Relaxed surfaces of YbNiBi2 (P4/nmm)

Miller indices refer to the conventional cell with roughly a = 4.5 Å, c = 9.8 Å. A slab's termination, or an adsorbate's site, needn't be the most stable one. Unless it was free, the lattice is the bulk crystal's, which may come from another functional.

A (001) slab (4 Bi, 2 Ni and 2 Yb atoms), relaxed in RPBE with the first 4 atoms held:
8
Lattice="4.6274 0 0 0 4.6274 0 0 0 22.2101" pbc="T T F"
Ni 3.471 1.157 9.811
Ni 1.157 3.471 9.811
Bi 1.157 1.157 11.222
Yb 3.471 3.471 12.002
Yb 1.157 1.157 7.905
Bi 3.471 3.471 8.287
Bi 3.471 1.157 14.596
Bi 1.157 3.471 14.596

A (001) slab (4 Bi, 2 Ni and 2 Yb atoms), relaxed in RPBE with the first 4 atoms held:
8
Lattice="4.6274 0 0 0 4.6274 0 0 0 22.2101" pbc="T T F"
Yb 1.157 1.157 6.655
Bi 3.471 3.471 7.037
Ni 3.471 1.157 8.561
Ni 1.157 3.471 8.561
Bi 1.157 1.157 10.083
Yb 3.471 3.471 10.653
Bi 3.471 1.157 13.288
Bi 1.157 3.471 13.288

A (001) slab (4 Bi, 2 Ni and 2 Yb atoms), relaxed in RPBE with the first 4 atoms held:
8
Lattice="4.6274 0 0 0 4.6274 0 0 0 22.2101" pbc="T T F"
Bi 3.471 1.157 6.364
Bi 1.157 3.471 6.364
Yb 3.471 3.471 8.958
Bi 1.157 1.157 9.739
Ni 3.471 1.157 11.209
Ni 1.157 3.471 11.209
Bi 3.471 3.471 12.713
Yb 1.157 1.157 13.08

A (001) slab with C added as an adsorbate (8 Bi, 1 C, 4 Ni and 4 Yb atoms), relaxed in RPBE with the first 8 atoms held:
17
Lattice="4.6274 4.6274 0 -4.6274 4.6274 0 0 0 22.2101" pbc="T T F"
Bi -1.157 1.157 6.364
Bi -3.471 3.471 6.364
Bi 1.157 3.471 6.364
Bi -1.157 5.784 6.364
Yb -1.157 3.471 8.958
Yb 3.471 3.471 8.958
Bi 1.157 1.157 9.739
Bi 1.157 5.784 9.739
Ni -3.471 3.471 11.057
Ni -1.157 1.157 11.242
Ni -1.157 5.784 11.242
Ni 1.157 3.471 11.325
Bi -1.245 3.471 12.696
Bi -1.068 8.098 12.696
Yb 1.157 1.16 13.167
Yb 1.157 5.781 13.167
C 1.157 3.471 13.314

A (001) slab with O added as an adsorbate (8 Bi, 4 Ni, 1 O and 4 Yb atoms), relaxed in RPBE with the first 8 atoms held:
17
Lattice="4.6274 4.6274 0 -4.6274 4.6274 0 0 0 22.2101" pbc="T T F"
Bi -1.157 1.157 6.364
Bi -3.471 3.471 6.364
Bi 1.157 3.471 6.364
Bi -1.157 5.784 6.364
Yb -1.157 3.471 8.958
Yb 3.471 3.471 8.958
Bi 1.157 1.157 9.739
Bi 1.157 5.784 9.739
Ni -3.471 3.471 10.962
Ni 1.157 3.471 11.116
Ni -1.157 1.157 11.265
Ni -1.157 5.784 11.265
Bi -1.427 3.471 12.581
Bi -0.886 8.098 12.581
Yb 1.157 1.636 13.411
Yb 1.157 5.305 13.411
O 1.157 3.471 14.425

A (001) slab (8 Bi, 4 Ni and 4 Yb atoms), relaxed in RPBE with the first 8 atoms held:
16
Lattice="4.6274 4.6274 0 -4.6274 4.6274 0 0 0 22.2101" pbc="T T F"
Bi -1.157 1.157 6.364
Bi -3.471 3.471 6.364
Bi 1.157 3.471 6.364
Bi -1.157 5.784 6.364
Yb -1.157 3.471 8.958
Yb 3.471 3.471 8.958
Bi 1.157 1.157 9.739
Bi 1.157 5.784 9.739
Ni -1.157 1.157 11.218
Ni -3.471 3.471 11.215
Ni 1.157 3.471 11.215
Ni -1.157 5.784 11.218
Bi -1.16 3.471 12.719
Bi -1.153 8.098 12.719
Yb 1.157 1.162 13.083
Yb 1.157 5.779 13.083
